Relaxed structures: Fm-3m Pb(111) on P4/nmm PrOI(001)

5 cells of Pb(111) on 3 of PrOI(001), with [1-21] along [110]; the film is strained by −0.8% and −4.5% in the plane and +3.2% along its normal. The learned potential PET-MAD placed the film on the substrate, for up to three pairs of terminations. DFT then relaxed up to 6 Å on each side of the interface, with the rest of the substrate held and the rest of the film rigid, and the same atoms of each slab alone.

The interface (I12O12Pb25Pr12), relaxed in r2SCAN+rVV10:
61
Lattice="4.1046 4.1046 0 -8.2093 4.1046 0 0 0 44.8" pbc="T T F"
I -6.155 4.103 6.973
I -2.05 4.103 6.973
I 2.054 4.103 6.973
Pr 0.004 2.047 8.91
Pr -4.101 6.151 8.91
Pr 0.004 6.152 8.91
O -2.05 2.049 10.118
O -8.205 4.103 10.119
O -4.1 4.103 10.119
O 0.004 4.103 10.119
O -6.154 6.154 10.118
O -2.05 6.154 10.118
Pr -6.157 4.105 11.335
Pr -2.052 4.105 11.335
Pr 2.052 4.105 11.335
I -4.105 2.052 13.214
I 0 2.052 13.214
I -4.105 6.157 13.214
I -6.157 4.105 16.336
I -2.052 4.105 16.336
I 2.052 4.105 16.336
Pr -4.105 2.052 18.214
Pr 0 2.052 18.214
Pr -4.105 6.157 18.214
O 0 0 19.394
O -2.052 2.052 19.394
O 2.052 2.052 19.394
O -4.105 4.105 19.394
O 0 4.104 19.394
O -2.053 6.157 19.394
Pr -6.157 4.104 20.576
Pr -2.053 4.105 20.575
Pr 2.052 4.104 20.575
I 0 2.051 22.456
I -4.106 6.154 22.463
I -0.003 6.157 22.456
Pb 3.007 3.259 26.23
Pb -6.008 4.072 26.19
Pb -2.715 4.889 26.194
Pb 0.563 5.713 26.246
Pb -0.275 2.44 26.267
Pb 0.408 0.474 29.015
Pb -2.066 2.951 29.043
Pb 1.232 3.764 29.043
Pb -4.53 5.401 28.982
Pb -1.252 6.229 29.008
Pb -1.266 1.061 31.971
Pb -3.729 3.524 31.971
Pb -0.445 4.345 31.971
Pb -6.191 5.987 31.971
Pb -2.908 6.808 31.971
Pb -3.154 1.64 34.972
Pb 0.13 2.461 34.972
Pb -5.617 4.103 34.972
Pb -2.333 4.924 34.972
Pb -4.796 7.387 34.972
Pb -1.759 3.029 37.831
Pb 1.524 3.85 37.831
Pb -7.506 4.671 37.831
Pb -4.222 5.492 37.831
Pb -0.938 6.312 37.831

The strained slab of Fm-3m Pb(111) alone (Pb25), relaxed in r2SCAN+rVV10:
25
Lattice="4.1046 4.1046 0 -8.2093 4.1046 0 0 0 25.6" pbc="T T F"
Pb -0.224 2.424 7.007
Pb 3.06 3.245 7.005
Pb -5.971 4.066 7.005
Pb -2.687 4.887 7.006
Pb 0.597 5.708 7.007
Pb 0.37 0.505 9.816
Pb -2.092 2.968 9.817
Pb 1.192 3.789 9.817
Pb -4.556 5.431 9.815
Pb -1.272 6.252 9.816
Pb -1.409 1.125 12.794
Pb 1.874 1.946 12.794
Pb -3.872 3.587 12.794
Pb -0.588 4.408 12.794
Pb -3.051 6.871 12.794
Pb -3.297 1.704 15.795
Pb -0.013 2.525 15.795
Pb 3.27 3.346 15.795
Pb -5.76 4.167 15.795
Pb -2.476 4.988 15.795
Pb 0.56 0.63 18.654
Pb -1.903 3.092 18.654
Pb 1.381 3.913 18.654
Pb -4.365 5.555 18.654
Pb -1.082 6.376 18.654
